Relaxed structures from a DFT study of these cases:
- an O vacancy with 2 N in place of 2 O beside it near the interface of amorphous HfO2 on amorphous In2O3
- an O vacancy near the interface of amorphous HfO2 on amorphous In2O3

They can include metastable forms and reference structures, such as a clean host or a free molecule. Learned potentials proposed many of the starting structures, and made any amorphous part.

A periodic cell (Hf40In52N2O155), relaxed in r2SCAN:
249
Lattice="11 0 0 0 11 0 0 0 26.2338" pbc="T T T"
Hf 7.68 8.178 0.036
Hf 5.473 5.342 0.121
O 0.12 9.616 0.128
O 1.637 0.977 0.259
O 9.608 7.228 0.258
O 5.918 9.495 0.3
In 9.547 0.038 0.418
O 10.998 4.563 0.483
O 3.896 6.437 0.617
O 7.595 0.972 0.671
In 1.82 5.71 0.725
O 2.792 3.693 0.984
O 3.02 9.71 1.149
In 0.836 2.807 1.261
In 5.727 0.351 1.431
In 4.472 8.237 1.483
O 8.692 9.4 1.582
O 3.874 1.303 1.671
O 10.022 1.752 1.685
O 6.653 7.466 1.774
In 10.73 8.397 1.938
In 8.039 2.787 1.986
O 5.62 4.674 1.995
O 1.517 7.344 2.16
In 2.273 0.138 2.489
O 6.168 2.073 2.675
In 4.268 3.125 2.675
O 1.112 4.841 2.89
O 8.295 4.625 3.067
O 0.32 10.212 3.118
O 1.421 1.949 3.181
In 7.484 9.018 3.245
O 5.657 10.139 3.236
In 6.552 5.913 3.384
O 4.306 7.454 3.452
In 10.203 5.343 3.553
O 9.892 7.453 3.666
In 10.386 1.3 3.777
In 2.401 6.457 3.826
O 8.368 1.857 3.978
O 3.546 4.493 4.18
In 6.417 0.883 4.52
O 2.768 10.538 4.515
O 4.399 1.963 4.641
O 10.472 3.364 4.597
In 1.601 3.587 4.612
O 7.109 7.507 4.573
In 4.314 9.018 4.875
O 7.934 10.297 4.885
In 0.884 9.615 5.115
In 8.379 3.528 5.348
O 2.284 8.04 5.331
O 6.462 4.937 5.364
O 9.301 5.462 5.628
O 1.312 5.558 5.585
In 8.952 7.497 5.641
O 10.746 0.466 5.663
In 4.841 3.678 5.787
In 3.27 0.864 6.125
O 6.814 2.304 6.147
O 5.168 10.658 6.181
O 1.875 2.54 6.404
O 10.387 8.86 6.457
In 9.018 10.538 6.602
O 4.65 7.872 6.66
In 10.785 4.944 7.024
In 2.664 6.697 7.017
In 6.071 6.292 7.052
O 4.226 5.157 7.239
O 7.595 7.841 7.212
O 9.694 3.085 7.375
In 0.357 1.563 7.487
O 4.276 2.324 7.45
O 1.912 10.854 7.538
In 6.059 1.313 7.797
In 5.763 9.272 7.89
O 7.446 10.715 8.07
O 1.603 4.997 8.159
O 10.086 6.467 8.31
O 10.153 0.06 8.363
In 3.005 3.574 8.527
O 7.276 5.117 8.574
O 1.707 7.67 8.586
In 0.326 9.193 8.574
O 4.726 10.918 8.968
In 8.241 7.113 9.117
O 5.938 7.603 9.147
O 1.538 2.111 9.34
In 8.683 3.464 9.271
In 2.661 0.251 9.54
O 6.648 2.356 9.537
In 0.706 6.046 9.717
O 9.517 8.824 9.702
O 10.433 4.333 9.928
In 8.639 10.787 9.95
O 4.035 4.077 10.244
In 6.01 4.489 10.153
O 1.328 9.936 10.427
O 9.326 1.782 10.601
In 5.604 0.802 10.777
O 6.65 9.977 10.884
In 0.357 2.87 11.035
O 7.839 7.252 11.221
In 5.639 7.959 11.191
O 3.617 0.971 11.304
O 7.807 4.273 11.258
O 3.522 7.387 11.283
O 0.38 7.158 11.433
O 1.615 4.73 11.511
O 5.66 5.835 11.783
In 9.597 8.248 11.82
In 1.944 8.563 11.889
In 3.584 5.375 12.005
O 8.992 10.292 12.026
In 8.252 2.606 12.369
O 6.655 1.257 12.479
O 0.981 1.632 12.73
O 10.209 3.642 12.82
In 7.558 5.795 12.838
In 3.101 2.079 12.947
In 0.139 5.505 12.902
In 10.452 0.068 13.233
O 5.762 8.69 13.223
In 7.13 10.293 13.162
O 4.26 3.701 13.261
O 0.159 9.12 13.282
O 9.402 6.766 13.406
O 3.079 9.013 13.596
O 9.183 1.592 13.973
O 7.126 3.732 14.142
O 1.398 4.101 14.338
O 3.796 6.11 14.26
O 0.796 6.703 14.478
O 3.553 0.994 14.646
Hf 0.081 2.684 14.596
O 6.433 6.215 14.618
O 8.681 9.35 14.639
Hf 4.529 8.041 14.722
In 2.18 10.386 14.821
Hf 5.209 4.459 14.906
O 6.789 0.384 15.097
O 0.438 0.567 15.09
Hf 10.389 8.113 15.073
Hf 7.802 2.339 15.542
O 9.613 3.64 15.561
Hf 2.082 5.654 15.633
O 1.128 8.884 15.82
O 6.109 8.521 15.937
O 3.369 4.094 16.135
O 3.786 9.74 16.141
Hf 4.912 0.602 16.176
O 5.734 2.649 16.157
O 9.118 6.662 16.159
Hf 8.002 10.141 16.422
O 8.988 0.936 16.529
Hf 7.074 6.895 16.512
O 3.159 7.122 16.556
O 0.88 2.366 16.734
O 5.618 5.398 16.8
O 10.016 9.566 16.875
O 0.551 5.413 17.026
Hf 9.499 4.863 17.129
Hf 10.901 0.615 17.245
O 7.939 3.364 17.347
Hf 2.29 8.66 17.485
O 6.252 10.807 17.504
Hf 2.655 2.966 17.631
O 3.686 1.133 17.671
O 7.851 8.464 17.776
O 1.491 10.569 18.027
Hf 6.223 4.066 18.134
O 7.629 5.758 18.234
O 0.619 7.74 18.258
O 4.434 3.365 18.806
Hf 9.879 8.728 18.82
O 8.56 10.497 18.783
O 10.338 1.459 19.029
O 10.169 4.457 18.968
Hf 6.68 9.726 19.121
N 1.954 4.337 19.201
Hf 0.657 5.874 19.283
O 1.941 1.901 19.396
O 3.132 8.943 19.371
Hf 2.986 0.118 19.491
O 5.911 7.929 19.506
O 9.194 7.151 19.874
O 4.991 10.527 19.991
Hf 0.226 3.014 20.055
O 6.387 4.55 20.128
Hf 7.219 6.449 20.249
O 10.488 9.863 20.348
Hf 9.074 0.564 20.472
Hf 3.307 3.415 20.526
O 7.237 1.689 20.612
O 0.579 7.363 20.781
O 3.813 1.413 21.116
Hf 4.435 8.482 21.065
O 7.364 10.17 21.063
O 0.156 4.939 21.227
O 9.677 2.448 21.325
O 2.004 10.645 21.288
O 8.419 5.223 21.491
Hf 5.777 0.675 21.675
Hf 7.388 3.482 21.748
O 5.58 6.97 21.742
O 1.449 2.728 21.756
Hf 0.943 9.003 21.82
N 3.264 4.779 21.959
Hf 9.922 6.555 21.952
O 7.932 7.668 22.035
O 2.843 7.958 22.154
O 9.335 0.144 22.435
O 5.564 2.562 22.495
O 4.873 9.889 22.472
Hf 2.388 1.101 22.793
O 10.121 8.563 22.753
Hf 1.383 4.532 23.005
Hf 8.206 9.543 22.976
O 6.45 4.727 23.109
O 0.623 6.476 23.349
Hf 10.066 1.881 23.37
O 8.147 2.797 23.472
Hf 4.464 4.258 23.498
Hf 6.743 6.646 23.456
O 6.794 0.215 23.556
O 0.709 0.778 23.681
O 2.985 2.747 23.891
O 1.296 9.063 23.904
O 10.765 3.704 23.982
O 9.1 6.386 23.972
Hf 2.785 7.192 24.12
O 6.663 8.594 24.237
O 4.782 6.245 24.261
O 3.296 0.148 24.369
O 2.545 5.178 24.576
Hf 5.187 10.108 24.572
Hf 10.623 7.942 24.786
O 9.187 1.244 25.031
O 3.716 8.748 25.04
O 8.936 9.315 24.96
Hf 7.21 1.955 25.081
O 5.166 3.602 25.441
In 9.442 4.833 25.387
O 5.369 0.974 25.557
O 7.043 6.346 25.606
Hf 2.009 10.042 25.616
O 1.412 7.379 25.683
In 3.485 2.095 25.87
O 7.907 3.621 26.192

A periodic cell (Hf40In52N2O155), relaxed in r2SCAN:
249
Lattice="11 0 0 0 11 0 0 0 26.2338" pbc="T T T"
Hf 7.559 8.167 0.026
Hf 5.305 5.375 0.091
O 9.448 7.13 0.136
O 0.04 9.59 0.063
O 1.548 1.095 0.15
O 5.779 9.515 0.235
In 9.507 0.04 0.449
O 10.883 4.571 0.5
O 3.748 6.518 0.483
O 7.553 0.892 0.651
In 1.694 5.732 0.813
O 2.704 3.755 0.906
O 2.879 9.851 1.005
In 0.751 2.821 1.21
In 5.637 0.383 1.397
In 4.257 8.312 1.428
O 8.647 9.347 1.514
O 3.794 1.376 1.607
O 9.932 1.77 1.693
O 6.534 7.502 1.701
O 5.518 4.72 1.935
In 10.727 8.473 1.945
In 7.984 2.841 1.99
O 1.552 7.472 2.108
In 2.225 0.19 2.484
O 6.132 2.091 2.61
In 4.235 3.147 2.667
O 8.264 4.78 2.795
O 1.083 4.952 2.871
O 1.347 2.016 3.125
O 0.261 10.288 3.077
In 7.384 9.104 3.184
O 5.574 10.209 3.193
In 6.52 5.95 3.322
O 4.243 7.535 3.387
In 10.123 5.359 3.49
O 9.922 7.479 3.613
In 10.313 1.392 3.807
In 2.367 6.544 3.816
O 8.31 2.049 4.02
O 3.54 4.534 4.133
In 6.39 0.952 4.542
O 7.065 7.567 4.483
O 2.712 10.625 4.495
O 4.404 2.007 4.623
O 10.469 3.463 4.645
In 1.616 3.631 4.563
O 7.939 10.398 4.792
In 4.272 9.078 4.857
In 0.832 9.69 5.095
O 6.481 4.964 5.321
O 2.258 8.129 5.309
In 8.346 3.59 5.522
O 1.389 5.62 5.55
In 8.909 7.594 5.529
O 9.273 5.55 5.576
O 10.696 0.54 5.672
In 4.84 3.719 5.776
In 3.268 0.911 6.142
O 6.797 2.326 6.231
O 5.119 10.673 6.15
O 1.87 2.598 6.373
O 10.345 8.91 6.441
O 4.633 7.906 6.65
In 8.958 10.582 6.6
In 10.85 5.004 6.852
In 2.701 6.772 6.981
In 6.071 6.331 7.065
O 7.601 7.898 7.138
O 4.212 5.202 7.19
In 0.342 1.658 7.498
O 4.269 2.365 7.459
O 9.771 3.243 7.489
O 1.887 10.941 7.594
In 5.698 9.372 7.876
In 6.075 1.431 7.959
O 7.425 10.764 8.104
O 1.558 5.067 8.15
O 10.118 0.16 8.361
In 3.004 3.664 8.494
O 9.871 6.068 8.476
O 1.609 7.749 8.473
In 0.421 9.429 8.522
O 7.252 5.178 8.601
O 4.71 10.97 9.041
In 8.205 7.287 9.072
O 5.994 7.713 9.125
O 1.532 2.21 9.354
In 9.048 4.049 9.374
In 2.696 0.398 9.612
In 0.665 6.232 9.611
O 9.663 8.823 9.659
O 6.504 2.332 9.773
In 8.672 10.879 9.969
O 4.045 4.319 10.134
In 6.081 4.407 10.177
O 1.382 10.005 10.447
O 10.721 4.586 10.54
O 9.452 1.9 10.64
O 6.662 10.01 10.936
In 5.541 0.82 10.953
In 0.438 2.746 11.154
O 7.98 7.358 11.209
In 5.713 8.002 11.178
O 7.947 4.317 11.284
O 3.621 7.414 11.276
O 3.557 1.124 11.438
O 0.656 7.069 11.511
O 5.806 5.882 11.739
In 9.812 8.238 11.762
In 2.078 8.636 11.846
In 3.733 5.409 11.957
O 9.085 10.255 12.002
O 1.968 4.216 12.107
In 8.334 2.593 12.392
O 6.784 1.207 12.551
In 7.736 5.898 12.729
O 0.965 1.524 12.882
In 0.284 5.401 12.91
In 3.013 2.4 13.035
O 10.261 3.604 13.056
O 4.6 3.703 13.117
In 7.219 10.235 13.143
O 5.845 8.64 13.243
O 0.243 9.05 13.306
In 10.475 10.995 13.297
O 9.605 6.77 13.395
O 3.154 9.1 13.574
O 9.197 1.501 14.056
O 7.265 3.532 14.199
O 3.992 6.12 14.238
O 6.77 6.073 14.573
O 3.549 1.151 14.722
Hf 0.073 2.6 14.716
O 1.488 3.914 14.712
O 0.877 6.474 14.726
Hf 4.552 8.118 14.729
O 8.747 9.242 14.665
Hf 5.459 4.369 14.769
In 2.239 10.491 14.761
O 6.802 0.293 15.148
Hf 10.503 8.003 15.071
O 0.416 0.467 15.192
Hf 7.876 2.19 15.602
Hf 2.476 5.567 15.617
O 9.644 3.548 15.781
O 1.215 8.909 15.769
O 3.689 3.903 15.879
O 6.197 8.448 15.897
O 3.845 9.792 16.094
Hf 4.929 0.606 16.199
O 5.88 2.585 16.26
O 9.258 6.494 16.299
Hf 7.168 6.82 16.442
Hf 8.01 9.999 16.419
O 3.367 7.231 16.457
O 8.998 0.787 16.608
O 5.713 5.386 16.698
O 0.86 2.208 16.855
O 10.058 9.395 16.914
Hf 10.893 0.46 17.276
Hf 9.341 4.718 17.34
Hf 2.641 3.015 17.401
Hf 2.307 8.61 17.411
O 6.24 10.707 17.522
O 7.988 3.194 17.55
O 1.965 4.991 17.581
O 3.65 1.087 17.736
O 7.858 8.343 17.764
Hf 6.197 3.995 17.999
O 0.736 7.516 18.142
O 1.501 10.509 18.092
O 7.606 5.611 18.281
O 4.361 3.42 18.488
O 10.67 4.473 18.767
Hf 9.936 8.54 18.842
O 8.566 10.357 18.776
O 10.408 1.351 19.115
Hf 6.679 9.605 19.09
Hf 1.206 5.836 19.436
O 3.09 8.922 19.357
Hf 2.995 0.048 19.454
O 2.042 2.629 19.461
O 5.81 7.842 19.453
O 8.949 7.182 19.912
O 4.957 10.448 19.943
Hf 0.118 2.954 20.146
O 6.065 4.406 20.1
Hf 7.022 6.383 20.265
O 10.453 9.796 20.312
Hf 8.993 0.486 20.433
Hf 3.997 3.426 20.447
N 2.912 5.253 20.395
O 7.111 1.586 20.542
O 0.395 7.363 20.627
O 3.686 1.347 21.004
Hf 4.322 8.349 21.019
O 7.296 10.105 21.036
O 0.232 4.86 21.143
O 9.419 2.454 21.234
O 1.865 10.645 21.232
O 8.357 5.087 21.288
Hf 5.672 0.566 21.605
Hf 7.343 3.384 21.695
O 5.449 6.821 21.684
N 3.097 4.792 21.754
Hf 9.78 6.497 21.844
Hf 0.832 8.974 21.772
O 0.872 2.469 22.013
O 7.764 7.571 22.009
O 5.321 2.682 22.117
O 2.688 7.899 22.1
O 9.295 0.095 22.392
O 4.782 9.771 22.399
Hf 2.238 1.086 22.725
O 9.986 8.485 22.655
Hf 8.1 9.486 22.942
Hf 1.187 4.443 23.047
O 6.382 4.67 23.065
O 0.458 6.402 23.237
Hf 10.051 1.828 23.314
O 8.025 2.621 23.384
Hf 4.314 4.339 23.419
O 6.657 0.187 23.459
Hf 6.644 6.596 23.472
O 2.841 2.801 23.73
O 0.674 0.6 23.83
O 8.937 6.315 23.859
O 1.163 8.987 23.855
O 10.558 3.715 24.006
Hf 2.631 7.222 24.12
O 3.275 0.222 24.244
O 4.668 6.284 24.17
O 6.558 8.576 24.198
O 2.493 5.169 24.4
Hf 5.082 10.102 24.541
Hf 10.479 7.887 24.721
O 8.844 9.272 24.885
O 9.188 1.204 25.007
O 3.542 8.813 24.967
Hf 7.221 1.891 25.103
O 4.978 3.686 25.311
O 5.319 1.021 25.504
In 9.286 4.931 25.477
Hf 1.833 10.217 25.467
O 6.923 6.31 25.577
O 1.209 7.207 25.605
In 3.419 2.168 25.805
O 7.798 3.572 26.133

A periodic cell (Hf40In52N2O155, charge +1, net moment 1 μB), relaxed in r2SCAN:
249
Lattice="11 0 0 0 11 0 0 0 26.2338" pbc="T T T"
Hf 7.651 8.187 0.028
O 0.111 9.613 0.128
O 1.615 1.009 0.224
Hf 5.47 5.398 0.179
O 9.585 7.191 0.233
O 5.906 9.514 0.291
In 9.549 0.031 0.455
O 10.981 4.574 0.486
O 3.872 6.482 0.585
O 7.603 0.951 0.694
In 1.798 5.722 0.762
O 2.766 3.706 0.975
O 2.995 9.741 1.138
In 0.815 2.817 1.263
In 5.711 0.367 1.43
In 4.443 8.268 1.509
O 8.684 9.364 1.576
O 3.853 1.315 1.659
O 10.011 1.755 1.697
O 6.599 7.438 1.735
In 8.03 2.791 2.005
O 5.582 4.685 2.022
In 10.733 8.396 1.95
O 1.532 7.371 2.17
In 2.264 0.146 2.508
O 6.154 2.078 2.669
In 4.245 3.124 2.686
O 1.107 4.861 2.891
O 8.29 4.654 3.018
O 0.307 10.22 3.115
O 1.413 1.96 3.176
In 7.466 9.027 3.24
O 5.636 10.132 3.214
In 6.55 5.908 3.4
O 4.289 7.461 3.462
In 10.188 5.339 3.558
O 9.904 7.451 3.671
In 10.375 1.309 3.787
In 2.387 6.465 3.848
O 8.353 1.879 3.991
O 3.534 4.492 4.189
In 6.403 0.888 4.523
O 2.755 10.54 4.518
O 4.391 1.961 4.64
O 10.464 3.369 4.59
In 1.592 3.594 4.619
O 7.114 7.514 4.555
In 4.297 9.017 4.894
O 7.923 10.312 4.869
In 0.871 9.619 5.121
O 2.273 8.047 5.348
In 8.382 3.518 5.396
O 6.464 4.934 5.372
O 9.295 5.457 5.628
O 1.306 5.561 5.591
In 8.949 7.493 5.64
O 10.732 0.467 5.664
In 4.837 3.676 5.792
In 3.261 0.863 6.131
O 6.798 2.301 6.157
O 5.157 10.651 6.174
O 1.863 2.535 6.402
O 10.373 8.862 6.456
In 9.004 10.535 6.599
O 4.644 7.864 6.669
In 10.783 4.949 7.033
In 2.663 6.698 7.031
In 6.065 6.284 7.072
O 4.223 5.15 7.246
O 7.589 7.836 7.205
O 9.681 3.087 7.367
In 0.352 1.558 7.491
O 4.266 2.318 7.452
O 1.902 10.849 7.538
In 6.049 1.31 7.808
In 5.759 9.267 7.893
O 7.438 10.71 8.067
O 1.604 4.998 8.161
O 10.086 6.473 8.311
O 10.143 0.06 8.359
In 3.002 3.572 8.534
O 7.278 5.111 8.579
O 1.705 7.673 8.596
In 0.322 9.194 8.574
O 4.723 10.911 8.968
In 8.241 7.114 9.115
O 5.943 7.595 9.147
O 1.538 2.106 9.338
In 8.682 3.459 9.275
In 2.658 0.246 9.541
O 6.648 2.35 9.545
In 0.705 6.046 9.72
O 9.515 8.823 9.702
O 10.439 4.327 9.914
In 8.637 10.784 9.949
O 4.038 4.068 10.248
In 6.013 4.48 10.16
O 1.322 9.938 10.433
O 9.329 1.778 10.601
In 5.603 0.794 10.782
O 6.655 9.972 10.883
In 0.361 2.868 11.03
O 7.845 7.25 11.223
In 5.645 7.952 11.19
O 3.617 0.961 11.306
O 7.814 4.269 11.262
O 3.529 7.383 11.282
O 0.385 7.156 11.437
O 1.617 4.726 11.51
O 5.666 5.83 11.787
In 9.604 8.246 11.817
In 1.953 8.561 11.883
In 3.588 5.371 11.998
O 9 10.288 12.026
In 8.255 2.597 12.367
O 6.657 1.251 12.482
O 0.988 1.628 12.727
O 10.216 3.637 12.817
In 7.57 5.794 12.831
In 3.11 2.076 12.944
In 0.146 5.502 12.902
In 10.469 0.066 13.219
O 5.773 8.685 13.223
In 7.14 10.288 13.156
O 4.268 3.699 13.258
O 0.17 9.117 13.287
O 9.413 6.764 13.409
O 3.089 9.005 13.595
O 9.191 1.583 13.971
O 7.135 3.721 14.143
O 1.411 4.091 14.338
O 3.812 6.109 14.265
O 0.806 6.695 14.482
O 3.562 0.992 14.647
Hf 0.09 2.678 14.582
O 6.451 6.209 14.615
O 8.684 9.333 14.64
Hf 4.546 8.04 14.715
In 2.19 10.38 14.815
Hf 5.228 4.452 14.893
O 6.797 0.374 15.096
O 0.448 0.561 15.09
Hf 10.399 8.107 15.067
Hf 7.819 2.329 15.537
O 9.628 3.636 15.554
Hf 2.104 5.649 15.621
O 1.139 8.88 15.823
O 6.128 8.513 15.94
O 3.389 4.08 16.124
O 3.798 9.728 16.138
Hf 4.924 0.591 16.167
O 5.757 2.642 16.169
O 9.136 6.65 16.168
Hf 8.006 10.125 16.414
O 8.993 0.922 16.531
Hf 7.09 6.883 16.504
O 3.168 7.106 16.574
O 0.881 2.357 16.739
O 5.637 5.385 16.795
O 10.022 9.553 16.875
O 0.58 5.394 17.03
Hf 9.531 4.852 17.123
Hf 10.9 0.597 17.238
O 7.972 3.354 17.348
Hf 2.298 8.648 17.476
O 6.26 10.8 17.506
Hf 2.652 2.949 17.59
O 3.676 1.117 17.653
O 7.86 8.454 17.786
O 1.494 10.562 18.041
Hf 6.252 4.046 18.11
O 7.637 5.742 18.238
O 0.625 7.729 18.255
O 4.46 3.311 18.767
Hf 9.886 8.718 18.819
O 8.578 10.494 18.788
O 10.376 1.455 19.036
O 10.204 4.451 18.972
Hf 6.696 9.723 19.119
N 2.013 4.345 19.202
Hf 0.688 5.869 19.276
O 1.988 1.92 19.411
O 3.134 8.926 19.383
Hf 2.997 0.096 19.476
O 5.913 7.933 19.522
O 9.19 7.149 19.881
O 4.999 10.515 19.987
Hf 0.258 3.017 20.064
O 6.352 4.537 20.124
Hf 7.208 6.438 20.227
O 10.498 9.857 20.352
Hf 9.101 0.563 20.473
Hf 3.384 3.367 20.452
O 7.26 1.697 20.623
O 0.583 7.359 20.777
O 3.827 1.391 21.09
Hf 4.435 8.469 21.063
O 7.368 10.185 21.062
O 0.164 4.941 21.236
O 9.734 2.43 21.336
O 2.011 10.643 21.287
O 8.393 5.226 21.488
Hf 5.789 0.668 21.664
O 5.547 6.896 21.72
O 1.515 2.783 21.762
Hf 7.368 3.486 21.754
Hf 0.938 9.001 21.813
N 3.265 4.778 21.937
Hf 9.905 6.56 21.933
O 7.895 7.686 22.014
O 2.846 7.918 22.165
O 9.339 0.14 22.443
O 5.529 2.598 22.446
O 4.871 9.88 22.468
O 10.11 8.561 22.739
Hf 2.401 1.112 22.765
Hf 8.197 9.546 22.971
Hf 1.305 4.54 23.064
O 6.478 4.708 23.179
Hf 10.059 1.872 23.382
O 8.129 2.739 23.449
O 0.589 6.477 23.354
Hf 6.746 6.654 23.443
O 6.783 0.217 23.549
Hf 4.512 4.272 23.574
O 0.726 0.798 23.659
O 3.007 2.797 23.836
O 9.071 6.4 23.944
O 1.289 9.068 23.903
O 10.731 3.717 24.001
O 4.775 6.269 24.233
Hf 2.772 7.223 24.156
O 6.648 8.594 24.236
O 3.304 0.2 24.365
O 2.546 5.199 24.546
Hf 5.183 10.129 24.573
Hf 10.605 7.952 24.779
O 9.2 1.22 25.048
O 3.696 8.792 25.041
O 8.924 9.31 24.957
Hf 7.249 1.937 25.104
O 5.11 3.669 25.483
In 9.382 4.936 25.468
O 5.38 1.015 25.555
O 7.05 6.341 25.591
Hf 1.989 10.087 25.61
O 1.38 7.365 25.688
In 3.469 2.116 25.867
O 7.894 3.613 26.193

A periodic cell (Hf40In52N2O155, charge +2), relaxed in r2SCAN:
249
Lattice="11 0 0 0 11 0 0 0 26.2338" pbc="T T T"
Hf 7.56 8.171 0.027
Hf 5.302 5.367 0.081
O 0.042 9.597 0.083
O 1.547 1.087 0.172
O 9.455 7.157 0.178
O 5.771 9.513 0.262
In 9.492 0.031 0.43
O 3.74 6.495 0.518
O 10.821 4.579 0.583
O 7.539 0.908 0.668
In 1.68 5.721 0.806
O 2.676 3.747 0.915
O 2.872 9.843 1.03
In 0.734 2.806 1.203
In 5.621 0.382 1.403
In 4.248 8.303 1.407
O 8.636 9.368 1.534
O 3.782 1.376 1.622
O 9.936 1.749 1.695
O 6.544 7.509 1.725
O 5.506 4.723 1.943
In 10.703 8.455 1.923
In 7.972 2.792 1.971
O 1.526 7.455 2.123
In 2.21 0.187 2.484
O 6.108 2.093 2.637
In 4.217 3.15 2.662
O 1.075 4.944 2.889
O 8.189 4.658 3.047
O 1.335 2.008 3.137
O 0.257 10.266 3.097
In 7.384 9.098 3.187
O 5.577 10.214 3.223
In 6.415 5.995 3.335
O 4.25 7.518 3.39
In 10.12 5.363 3.471
O 9.874 7.465 3.596
In 10.319 1.365 3.809
In 2.358 6.528 3.812
O 8.304 1.941 3.981
O 3.515 4.534 4.136
In 6.368 0.93 4.541
O 7.041 7.579 4.501
O 2.709 10.608 4.506
O 4.369 2.009 4.63
O 10.431 3.45 4.641
In 1.586 3.621 4.566
O 7.915 10.354 4.838
In 4.275 9.069 4.859
In 0.832 9.668 5.093
In 8.228 3.672 5.248
O 6.396 5.018 5.328
O 2.259 8.108 5.305
In 8.887 7.579 5.529
O 9.255 5.542 5.585
O 1.351 5.609 5.552
O 10.709 0.523 5.681
In 4.799 3.724 5.778
In 3.254 0.91 6.142
O 6.78 2.378 6.168
O 5.118 10.685 6.152
O 1.855 2.584 6.369
O 10.341 8.889 6.418
In 8.977 10.574 6.598
O 4.622 7.922 6.66
In 10.814 4.947 6.851
In 2.67 6.75 6.975
In 6.044 6.343 7.106
O 4.191 5.21 7.196
O 7.602 7.891 7.152
In 0.35 1.639 7.524
O 4.258 2.371 7.457
O 9.849 3.2 7.58
O 1.893 10.929 7.598
In 6.086 1.456 7.909
In 5.714 9.383 7.877
O 1.552 5.051 8.139
O 7.431 10.791 8.068
O 10.123 0.126 8.364
In 2.995 3.659 8.517
O 9.863 6.044 8.471
O 1.584 7.726 8.457
In 0.425 9.412 8.543
O 7.24 5.18 8.602
O 4.725 10.983 9.011
In 8.212 7.26 9.078
O 5.987 7.717 9.117
O 1.549 2.187 9.364
In 9.049 4.009 9.385
In 2.715 0.383 9.615
In 0.654 6.203 9.607
O 6.524 2.336 9.725
O 9.664 8.806 9.657
In 8.67 10.864 9.974
O 4.054 4.314 10.134
In 6.085 4.401 10.185
O 1.418 9.975 10.429
O 10.723 4.56 10.529
O 9.447 1.891 10.62
In 5.568 0.822 10.921
O 6.703 10.019 10.876
In 0.44 2.735 11.168
O 7.984 7.343 11.201
In 5.724 7.993 11.176
O 7.95 4.303 11.268
O 3.626 7.406 11.268
O 3.588 1.128 11.41
O 0.652 7.051 11.496
O 5.816 5.878 11.732
In 9.812 8.226 11.772
In 2.074 8.61 11.865
In 3.743 5.405 11.971
O 9.102 10.25 11.994
O 1.975 4.208 12.083
In 8.352 2.591 12.398
O 6.803 1.202 12.517
In 7.742 5.881 12.735
O 0.975 1.505 12.872
In 0.301 5.388 12.929
In 3.022 2.391 13.027
O 10.271 3.591 13.036
O 4.606 3.697 13.11
In 7.235 10.245 13.148
O 5.854 8.663 13.21
O 0.261 9.033 13.287
In 10.463 10.965 13.344
O 9.608 6.757 13.389
O 3.167 9.101 13.567
O 9.209 1.502 14.053
O 7.274 3.53 14.18
O 3.998 6.119 14.226
O 6.769 6.07 14.569
O 8.788 9.282 14.643
O 3.565 1.147 14.702
Hf 0.085 2.597 14.719
O 1.484 3.933 14.679
O 0.887 6.483 14.72
Hf 4.564 8.122 14.726
Hf 5.464 4.362 14.772
In 2.257 10.491 14.765
O 6.813 0.301 15.136
Hf 10.514 8 15.085
O 0.434 0.469 15.196
Hf 7.887 2.198 15.604
Hf 2.485 5.57 15.618
O 9.653 3.557 15.769
O 1.221 8.913 15.767
O 3.683 3.899 15.874
O 6.231 8.459 15.861
O 3.866 9.793 16.083
Hf 4.938 0.612 16.198
O 5.89 2.596 16.25
O 9.262 6.503 16.292
Hf 7.175 6.821 16.443
O 3.379 7.244 16.439
Hf 8.018 10.004 16.418
O 9.008 0.791 16.604
O 5.718 5.387 16.696
O 0.868 2.217 16.847
O 10.06 9.395 16.918
Hf 10.9 0.468 17.285
Hf 9.352 4.722 17.338
Hf 2.647 3.02 17.415
Hf 2.312 8.61 17.416
O 7.999 3.202 17.544
O 6.25 10.71 17.515
O 1.973 5.002 17.582
O 3.654 1.09 17.733
O 7.853 8.348 17.763
Hf 6.208 4.003 18.003
O 0.743 7.52 18.145
O 1.51 10.51 18.09
O 7.616 5.617 18.282
O 4.372 3.425 18.493
O 10.675 4.479 18.771
O 8.572 10.362 18.781
Hf 9.94 8.547 18.85
O 10.413 1.358 19.12
Hf 6.682 9.613 19.094
Hf 1.212 5.84 19.442
O 3.098 8.925 19.359
Hf 3.002 0.049 19.457
O 2.044 2.647 19.469
O 5.815 7.85 19.468
O 8.948 7.192 19.923
O 4.962 10.456 19.95
O 6.074 4.414 20.107
Hf 0.118 2.961 20.154
Hf 7.026 6.389 20.271
O 10.456 9.802 20.322
Hf 8.997 0.49 20.44
N 2.918 5.263 20.41
Hf 4.002 3.436 20.451
O 7.115 1.593 20.555
O 0.395 7.369 20.632
O 3.688 1.355 21.009
Hf 4.325 8.353 21.027
O 7.301 10.11 21.046
O 9.422 2.458 21.249
O 0.233 4.865 21.153
O 1.871 10.645 21.238
O 8.357 5.098 21.308
Hf 5.673 0.575 21.61
Hf 7.345 3.392 21.704
O 5.451 6.825 21.702
N 3.104 4.805 21.769
Hf 9.784 6.506 21.848
Hf 0.832 8.979 21.779
O 0.871 2.472 22.027
O 7.768 7.576 22.028
O 5.322 2.691 22.127
O 2.69 7.906 22.113
O 9.296 0.101 22.404
O 4.788 9.776 22.413
Hf 2.237 1.087 22.727
O 9.986 8.492 22.669
Hf 8.101 9.492 22.947
Hf 1.191 4.445 23.052
O 6.384 4.673 23.088
O 0.465 6.405 23.245
Hf 10.052 1.829 23.32
O 8.032 2.646 23.404
Hf 4.315 4.334 23.422
O 6.656 0.202 23.478
Hf 6.641 6.6 23.481
O 2.844 2.798 23.742
O 0.675 0.6 23.846
O 8.949 6.328 23.89
O 1.161 8.982 23.872
O 10.576 3.712 24.043
Hf 2.626 7.218 24.121
O 4.669 6.278 24.2
O 6.561 8.58 24.221
O 3.269 0.218 24.255
O 2.488 5.167 24.42
Hf 5.077 10.1 24.545
Hf 10.476 7.883 24.728
O 8.844 9.281 24.906
O 9.172 1.213 25.015
O 3.538 8.805 24.995
Hf 7.205 1.894 25.097
O 4.981 3.668 25.325
O 5.309 1.012 25.522
In 9.291 4.907 25.459
Hf 1.83 10.212 25.468
O 6.924 6.314 25.597
O 1.202 7.2 25.618
In 3.41 2.161 25.803
O 7.795 3.577 26.164
